Relaxed point defects in La2Cu2Cd (P4/mbm)

Each is one defect in a periodic cell, named by the atoms that it adds and removes. Nearby atoms may have rearranged, and its site needn't be the most stable one. Unless it was free, the lattice is the bulk crystal's, which may come from another functional.

One interstitial H atom (Cd4Cu8HLa8), relaxed in r2SCAN with the lattice free:
21
Lattice="0 0 7.8838 0.0034 -7.8468 3.9419 7.8435 7.8435 -7.8838" pbc="T T T"
La 6.397 2.543 -3.9
Cu 4.877 0.853 -1.929
Cd 3.923 3.896 -1.869
Cu 6.967 4.797 -1.873
La 5.386 -1.464 0.042
La 2.627 1.294 0.042
La 6.524 2.481 0.042
Cu 3.069 -0.956 2.013
Cd 0.025 -0.001 1.954
Cu 4.877 0.853 2.013
Cd 3.923 3.896 1.954
Cu 6.967 4.797 1.958
Cu 0.938 -4.861 2.144
H 0.936 -4.858 3.984
La 1.378 -2.476 3.984
La 5.334 -1.413 3.984
La 2.533 1.388 3.984
Cu 0.938 -4.861 5.825
Cu 3.069 -0.956 5.955
Cd 0.025 -0.001 6.015
La 1.441 -2.603 7.926
